Relaxed crystal structures

Ni3RhAl4 (P4/mmm), relaxed in r2SCAN:
{"group": "P4/mmm", "cell": {"a": 2.901, "c": 11.532}, "sites": [["Ni", "1a", 0, 0, 0], ["Ni", "2g", 0, 0, 0.2456], ["Rh", "1b", 0, 0, 0.5], ["Al", "2h", 0.5, 0.5, 0.1223], ["Al", "2h", 0.5, 0.5, 0.3668]]}

Ni3RhSi4 (Pm), relaxed in r2SCAN:
{"group": "Pm", "cell": {"a": 5.256, "b": 3.264, "c": 5.807, "beta": 90.01}, "sites": [["Ni", "1a", 0, 0, 0], ["Ni", "1a", 0.496, 0, 0.8914], ["Ni", "1b", 0.5089, 0.5, 0.5105], ["Rh", "1b", 0.0081, 0.5, 0.387], ["Si", "1a", 0.3282, 0, 0.2699], ["Si", "1a", 0.8186, 0, 0.6328], ["Si", "1b", 0.1859, 0.5, 0.7775], ["Si", "1b", 0.6817, 0.5, 0.1158]]}

Ni3RhSi4 (Pmn21), relaxed in r2SCAN:
{"group": "Pmn2_1", "cell": {"a": 6.492, "b": 5.815, "c": 5.277}, "sites": [["Rh", "2a", 0, 0.0599, 0], ["Ni", "2a", 0, 0.9371, 0.4979], ["Ni", "4b", 0.2551, 0.445, 0.0082], ["Si", "2a", 0, 0.3292, 0.3244], ["Si", "2a", 0, 0.669, 0.8215], ["Si", "4b", 0.2536, 0.8171, 0.1827]]}

Er4Ni3Si (Pmm2), relaxed in r2SCAN:
{"group": "Pmm2", "cell": {"a": 3.884, "b": 3.989, "c": 10.209}, "sites": [["Er", "1a", 0, 0, 0], ["Er", "1b", 0, 0.5, 0.2865], ["Er", "1c", 0.5, 0, 0.501], ["Er", "1d", 0.5, 0.5, 0.7789], ["Ni", "1a", 0, 0, 0.7113], ["Ni", "1b", 0, 0.5, 0.5748], ["Ni", "1c", 0.5, 0, 0.2106], ["Si", "1d", 0.5, 0.5, 0.0747]]}

Dy4Ni3Ir (Pmm2), relaxed in r2SCAN:
{"group": "Pmm2", "cell": {"a": 3.81, "b": 4.088, "c": 10.297}, "sites": [["Dy", "1a", 0, 0, 0], ["Dy", "1b", 0, 0.5, 0.2843], ["Dy", "1c", 0.5, 0, 0.5036], ["Dy", "1d", 0.5, 0.5, 0.7827], ["Ni", "1a", 0, 0, 0.7078], ["Ni", "1b", 0, 0.5, 0.5744], ["Ni", "1c", 0.5, 0, 0.2227], ["Ir", "1d", 0.5, 0.5, 0.0674]]}

Er4Ni3Ir (Pmm2), relaxed in r2SCAN:
{"group": "Pmm2", "cell": {"a": 3.778, "b": 4.049, "c": 10.209}, "sites": [["Er", "1a", 0, 0, 0], ["Er", "1b", 0, 0.5, 0.2852], ["Er", "1c", 0.5, 0, 0.5036], ["Er", "1d", 0.5, 0.5, 0.7835], ["Ni", "1a", 0, 0, 0.7087], ["Ni", "1b", 0, 0.5, 0.5745], ["Ni", "1c", 0.5, 0, 0.224], ["Ir", "1d", 0.5, 0.5, 0.0678]]}
